Relaxed structures from a DFT study of SiN(CH3)2 adsorbed on Si-terminated tetragonal WSi2(112)

They can include metastable forms and reference structures, such as a clean host or a free molecule. Learned potentials proposed many of the starting structures, and made any amorphous part.

A slab (C2H6NSi61W24), relaxed in rev-vdW-DF2 with the first 48 atoms held:
94
Lattice="12.8777 0 0 -3.2607 9.6582 0 0 0 25" pbc="T T F"
Si 3.079 3.092 6
Si 9.518 3.092 6
Si -0.154 6.311 6
Si 6.285 6.311 6
Si 3.051 9.531 6
Si 9.49 9.531 6
Si 5.51 2.3 6.67
Si 11.949 2.3 6.67
Si 2.276 5.519 6.67
Si 8.715 5.519 6.67
Si -0.957 8.739 6.67
Si 5.482 8.739 6.67
W 1.479 1.485 7.322
W 7.918 1.485 7.322
W 4.685 4.705 7.322
W 11.124 4.705 7.322
W 1.451 7.924 7.322
W 7.89 7.924 7.322
Si 3.887 0.671 7.973
Si 10.326 0.671 7.973
Si 0.654 3.89 7.973
Si 7.093 3.89 7.973
Si 3.86 7.109 7.973
Si 10.299 7.109 7.973
Si 3.085 3.098 8.643
Si 9.524 3.098 8.643
Si -0.148 6.317 8.643
Si 6.29 6.317 8.643
Si 3.057 9.537 8.643
Si 9.496 9.537 8.643
W 5.493 2.283 9.294
W 11.932 2.283 9.294
W 2.26 5.503 9.294
W 8.699 5.503 9.294
W -0.973 8.722 9.294
W 5.465 8.722 9.294
Si 1.462 1.468 9.946
Si 7.901 1.468 9.946
Si 4.668 4.688 9.946
Si 11.107 4.688 9.946
Si 1.435 7.907 9.946
Si 7.874 7.907 9.946
Si 3.893 0.676 10.616
Si 10.332 0.676 10.616
Si 0.66 3.896 10.616
Si 7.099 3.896 10.616
Si 3.866 7.115 10.616
Si 10.304 7.115 10.616
W 3.069 3.093 11.275
W 9.521 3.092 11.285
W -0.154 6.306 11.264
W 6.295 6.298 11.319
W 3.044 9.533 11.264
W 9.485 9.529 11.276
Si 5.49 2.292 11.867
Si 11.94 2.288 11.883
Si 2.269 5.513 11.884
Si -0.961 8.744 11.876
Si 5.489 8.731 11.887
Si 8.699 5.514 11.982
Si 11.148 4.693 12.626
Si 7.879 1.47 12.726
Si 1.41 7.896 12.746
Si 1.454 1.452 12.756
Si 4.643 4.7 12.759
Si 7.901 7.912 12.778
W 3.906 0.695 13.176
W 10.358 0.714 13.188
W 0.672 3.926 13.188
W 7.1 3.882 13.221
W 10.366 7.143 13.173
W 3.859 7.155 13.168
Si 3.045 3.11 13.884
Si 9.478 3.051 13.902
Si -0.177 6.287 13.881
Si 6.183 6.458 13.905
Si 3.002 9.526 13.87
Si 9.49 9.482 13.897
Si 5.441 2.383 14.349
Si -0.736 2.213 14.391
Si 2.226 5.691 14.409
Si -0.865 8.751 14.388
Si 5.343 9.01 14.411
Si 9.342 5.356 14.624
Si 7.232 5.029 15.447
H 4.67 4.444 16.368
N 6.601 4.976 17.037
C 5.184 4.751 17.291
H 4.695 5.672 17.658
H 8.419 5.534 17.94
H 5.047 3.958 18.047
C 7.364 5.385 18.206
H 6.973 6.329 18.628
H 7.308 4.61 18.992

A slab (C2H6NSi61W24), relaxed in rev-vdW-DF2 with the first 48 atoms held:
94
Lattice="12.8777 0 0 -3.2607 9.6582 0 0 0 25" pbc="T T F"
Si 3.079 3.092 6
Si 9.518 3.092 6
Si -0.154 6.311 6
Si 6.285 6.311 6
Si 3.051 9.531 6
Si 9.49 9.531 6
Si 5.51 2.3 6.67
Si 11.949 2.3 6.67
Si 2.276 5.519 6.67
Si 8.715 5.519 6.67
Si -0.957 8.739 6.67
Si 5.482 8.739 6.67
W 1.479 1.485 7.322
W 7.918 1.485 7.322
W 4.685 4.705 7.322
W 11.124 4.705 7.322
W 1.451 7.924 7.322
W 7.89 7.924 7.322
Si 3.887 0.671 7.973
Si 10.326 0.671 7.973
Si 0.654 3.89 7.973
Si 7.093 3.89 7.973
Si 3.86 7.109 7.973
Si 10.299 7.109 7.973
Si 3.085 3.098 8.643
Si 9.524 3.098 8.643
Si -0.148 6.317 8.643
Si 6.29 6.317 8.643
Si 3.057 9.537 8.643
Si 9.496 9.537 8.643
W 5.493 2.283 9.294
W 11.932 2.283 9.294
W 2.26 5.503 9.294
W 8.699 5.503 9.294
W -0.973 8.722 9.294
W 5.465 8.722 9.294
Si 1.462 1.468 9.946
Si 7.901 1.468 9.946
Si 4.668 4.688 9.946
Si 11.107 4.688 9.946
Si 1.435 7.907 9.946
Si 7.874 7.907 9.946
Si 3.893 0.676 10.616
Si 10.332 0.676 10.616
Si 0.66 3.896 10.616
Si 7.099 3.896 10.616
Si 3.866 7.115 10.616
Si 10.304 7.115 10.616
W 3.074 3.091 11.272
W 9.515 3.084 11.297
W -0.156 6.312 11.273
W 6.278 6.312 11.268
W 3.048 9.531 11.281
W 9.5 9.525 11.27
Si 5.502 2.296 11.882
Si 11.927 2.319 11.877
Si 2.273 5.522 11.882
Si 8.72 5.515 11.884
Si -0.959 8.73 11.88
Si 5.478 8.726 11.889
Si 1.48 1.465 12.707
Si 7.889 1.487 12.727
Si 4.645 4.685 12.76
Si 11.109 4.675 12.814
Si 1.427 7.899 12.753
Si 7.849 7.914 12.754
W 10.373 0.694 13.139
W 3.916 0.707 13.19
W 0.687 3.917 13.197
W 7.099 3.933 13.165
W 3.88 7.138 13.193
W 10.332 7.138 13.184
Si 3.035 3.083 13.891
Si 9.456 3.181 13.94
Si -0.17 6.287 13.886
Si 6.243 6.324 13.883
Si 3.014 9.54 13.892
Si 9.49 9.486 13.859
Si -0.683 2.122 14.427
Si 5.426 2.514 14.397
Si 2.293 5.603 14.385
Si 8.607 5.731 14.4
Si -0.84 8.721 14.395
Si 5.399 9.003 14.452
Si 9.622 1.467 15.59
N 11.508 1.96 16.187
H 11.134 4.046 16.319
H 8.733 9.569 16.484
C 11.516 3.232 16.95
C 12.077 0.871 17.015
H 0.26 1.068 17.235
H -0.332 3.473 17.26
H 10.874 3.132 17.839
H 11.513 0.802 17.959

A slab (C2H6NSi61W24), relaxed in rev-vdW-DF2 with the first 48 atoms held:
94
Lattice="12.8777 0 0 -3.2607 9.6582 0 0 0 25" pbc="T T F"
Si 3.079 3.092 6
Si 9.518 3.092 6
Si -0.154 6.311 6
Si 6.285 6.311 6
Si 3.051 9.531 6
Si 9.49 9.531 6
Si 5.51 2.3 6.67
Si 11.949 2.3 6.67
Si 2.276 5.519 6.67
Si 8.715 5.519 6.67
Si -0.957 8.739 6.67
Si 5.482 8.739 6.67
W 1.479 1.485 7.322
W 7.918 1.485 7.322
W 4.685 4.705 7.322
W 11.124 4.705 7.322
W 1.451 7.924 7.322
W 7.89 7.924 7.322
Si 3.887 0.671 7.973
Si 10.326 0.671 7.973
Si 0.654 3.89 7.973
Si 7.093 3.89 7.973
Si 3.86 7.109 7.973
Si 10.299 7.109 7.973
Si 3.085 3.098 8.643
Si 9.524 3.098 8.643
Si -0.148 6.317 8.643
Si 6.29 6.317 8.643
Si 3.057 9.537 8.643
Si 9.496 9.537 8.643
W 5.493 2.283 9.294
W 11.932 2.283 9.294
W 2.26 5.503 9.294
W 8.699 5.503 9.294
W -0.973 8.722 9.294
W 5.465 8.722 9.294
Si 1.462 1.468 9.946
Si 7.901 1.468 9.946
Si 4.668 4.688 9.946
Si 11.107 4.688 9.946
Si 1.435 7.907 9.946
Si 7.874 7.907 9.946
Si 3.893 0.676 10.616
Si 10.332 0.676 10.616
Si 0.66 3.896 10.616
Si 7.099 3.896 10.616
Si 3.866 7.115 10.616
Si 10.304 7.115 10.616
W 3.075 3.084 11.28
W 9.512 3.091 11.281
W -0.145 6.311 11.289
W 6.275 6.312 11.28
W 3.048 9.522 11.303
W 9.491 9.537 11.285
Si 5.491 2.303 11.903
Si 11.953 2.296 11.887
Si 2.276 5.496 11.9
Si 8.707 5.519 11.879
Si -0.967 8.728 11.931
Si 5.472 8.741 11.896
Si 1.473 7.869 12.533
Si 1.459 1.48 12.731
Si 7.927 1.489 12.72
Si 11.085 4.679 12.737
Si 7.852 7.885 12.733
Si 4.669 4.661 12.754
W 3.942 0.669 13.196
W 10.352 0.718 13.187
W 0.695 3.929 13.199
W 7.127 3.948 13.18
W 3.889 7.142 13.184
W 10.312 7.131 13.169
Si 3.1 3.004 13.915
Si 9.485 3.094 13.905
Si -0.206 6.305 13.911
Si 6.27 6.284 13.901
Si 3.102 9.515 13.905
Si 9.373 9.51 13.884
Si 5.794 2.22 14.426
Si 11.874 2.527 14.401
Si 2.611 5.336 14.413
Si 8.795 5.577 14.396
Si 5.703 8.662 14.424
Si -1.271 9.046 14.497
Si 0.977 8.359 14.928
N 1.434 8.119 16.57
H 2.954 9.584 16.656
H -0.1 6.695 16.866
H 3.466 7.958 17.195
C 2.625 8.68 17.189
C 0.821 7.05 17.35
H 1.505 6.186 17.465
H 2.404 8.964 18.232
H 0.559 7.421 18.355

A slab (C2H6NSi61W24), relaxed in rev-vdW-DF2 with the first 48 atoms held:
94
Lattice="12.8777 0 0 -3.2607 9.6582 0 0 0 25" pbc="T T F"
Si 3.079 3.092 6
Si 9.518 3.092 6
Si -0.154 6.311 6
Si 6.285 6.311 6
Si 3.051 9.531 6
Si 9.49 9.531 6
Si 5.51 2.3 6.67
Si 11.949 2.3 6.67
Si 2.276 5.519 6.67
Si 8.715 5.519 6.67
Si -0.957 8.739 6.67
Si 5.482 8.739 6.67
W 1.479 1.485 7.322
W 7.918 1.485 7.322
W 4.685 4.705 7.322
W 11.124 4.705 7.322
W 1.451 7.924 7.322
W 7.89 7.924 7.322
Si 3.887 0.671 7.973
Si 10.326 0.671 7.973
Si 0.654 3.89 7.973
Si 7.093 3.89 7.973
Si 3.86 7.109 7.973
Si 10.299 7.109 7.973
Si 3.085 3.098 8.643
Si 9.524 3.098 8.643
Si -0.148 6.317 8.643
Si 6.29 6.317 8.643
Si 3.057 9.537 8.643
Si 9.496 9.537 8.643
W 5.493 2.283 9.294
W 11.932 2.283 9.294
W 2.26 5.503 9.294
W 8.699 5.503 9.294
W -0.973 8.722 9.294
W 5.465 8.722 9.294
Si 1.462 1.468 9.946
Si 7.901 1.468 9.946
Si 4.668 4.688 9.946
Si 11.107 4.688 9.946
Si 1.435 7.907 9.946
Si 7.874 7.907 9.946
Si 3.893 0.676 10.616
Si 10.332 0.676 10.616
Si 0.66 3.896 10.616
Si 7.099 3.896 10.616
Si 3.866 7.115 10.616
Si 10.304 7.115 10.616
W 3.064 3.097 11.321
W 9.512 3.089 11.275
W -0.153 6.309 11.28
W 6.285 6.307 11.277
W 3.05 9.533 11.264
W 9.488 9.524 11.27
Si 5.498 2.306 11.891
Si 11.946 2.273 11.868
Si 8.71 5.511 11.882
Si -0.968 8.734 11.881
Si 5.486 8.742 11.876
Si 2.272 5.5 11.979
Si 1.441 7.932 12.617
Si 7.896 1.455 12.735
Si 11.089 4.69 12.737
Si 1.452 1.454 12.757
Si 4.663 4.72 12.777
Si 7.867 7.902 12.757
W 3.936 0.659 13.178
W 10.348 0.693 13.179
W 0.653 3.892 13.215
W 7.115 3.925 13.182
W 10.35 7.138 13.191
W 3.896 7.178 13.173
Si 3.22 2.99 13.908
Si 9.446 3.109 13.892
Si -0.186 6.265 13.898
Si 6.248 6.299 13.895
Si 3.037 9.488 13.876
Si 9.467 9.556 13.88
Si 11.779 2.502 14.339
Si 5.774 2.17 14.419
Si 8.662 5.7 14.398
Si 5.537 8.791 14.385
Si -1.003 8.883 14.393
Si 2.123 6.144 14.63
Si 1.777 4.031 15.445
H 0.953 1.53 16.379
N 1.684 3.401 17.033
C 1.345 2.007 17.29
H 2.232 1.434 17.621
H 2.403 5.164 17.931
H 0.575 1.936 18.079
C 2.175 4.124 18.197
H 3.093 3.657 18.6
H 1.412 4.125 18.996

A slab (C2H6NSi61W24), relaxed in rev-vdW-DF2 with the first 48 atoms held:
94
Lattice="12.8777 0 0 -3.2607 9.6582 0 0 0 25" pbc="T T F"
Si 3.079 3.092 6
Si 9.518 3.092 6
Si -0.154 6.311 6
Si 6.285 6.311 6
Si 3.051 9.531 6
Si 9.49 9.531 6
Si 5.51 2.3 6.67
Si 11.949 2.3 6.67
Si 2.276 5.519 6.67
Si 8.715 5.519 6.67
Si -0.957 8.739 6.67
Si 5.482 8.739 6.67
W 1.479 1.485 7.322
W 7.918 1.485 7.322
W 4.685 4.705 7.322
W 11.124 4.705 7.322
W 1.451 7.924 7.322
W 7.89 7.924 7.322
Si 3.887 0.671 7.973
Si 10.326 0.671 7.973
Si 0.654 3.89 7.973
Si 7.093 3.89 7.973
Si 3.86 7.109 7.973
Si 10.299 7.109 7.973
Si 3.085 3.098 8.643
Si 9.524 3.098 8.643
Si -0.148 6.317 8.643
Si 6.29 6.317 8.643
Si 3.057 9.537 8.643
Si 9.496 9.537 8.643
W 5.493 2.283 9.294
W 11.932 2.283 9.294
W 2.26 5.503 9.294
W 8.699 5.503 9.294
W -0.973 8.722 9.294
W 5.465 8.722 9.294
Si 1.462 1.468 9.946
Si 7.901 1.468 9.946
Si 4.668 4.688 9.946
Si 11.107 4.688 9.946
Si 1.435 7.907 9.946
Si 7.874 7.907 9.946
Si 3.893 0.676 10.616
Si 10.332 0.676 10.616
Si 0.66 3.896 10.616
Si 7.099 3.896 10.616
Si 3.866 7.115 10.616
Si 10.304 7.115 10.616
W 3.088 3.091 11.29
W 9.508 3.093 11.28
W -0.154 6.318 11.286
W 6.281 6.303 11.302
W 3.048 9.523 11.28
W 9.485 9.529 11.281
Si 5.51 2.276 11.9
Si 11.94 2.3 11.879
Si 2.267 5.508 11.931
Si 8.705 5.521 11.896
Si -0.953 8.735 11.887
Si 5.464 8.742 11.902
Si 4.706 4.65 12.533
Si 1.441 1.459 12.736
Si 11.086 4.665 12.734
Si 1.432 7.918 12.73
Si 7.9 7.928 12.719
Si 7.902 1.441 12.754
W 3.928 0.71 13.199
W 10.361 0.729 13.18
W 0.668 3.912 13.169
W 7.123 3.922 13.184
W 3.915 7.108 13.196
W 10.324 7.158 13.187
Si 3.027 3.085 13.912
Si 9.504 3.063 13.902
Si -0.272 6.291 13.884
Si 6.336 6.295 13.905
Si 3.072 9.443 13.915
Si 9.459 9.532 13.904
Si 5.845 2.115 14.412
Si 12.036 2.35 14.397
Si 8.941 5.439 14.424
Si 5.769 8.658 14.425
Si -1.027 8.961 14.401
Si 1.962 5.827 14.498
Si 4.21 5.141 14.928
N 4.674 4.907 16.568
H 6.165 6.402 16.655
H 3.168 3.454 16.866
H 6.711 4.784 17.187
C 5.856 5.489 17.185
C 4.084 3.826 17.348
H 4.784 2.976 17.461
H 5.632 5.765 18.23
H 3.817 4.191 18.355
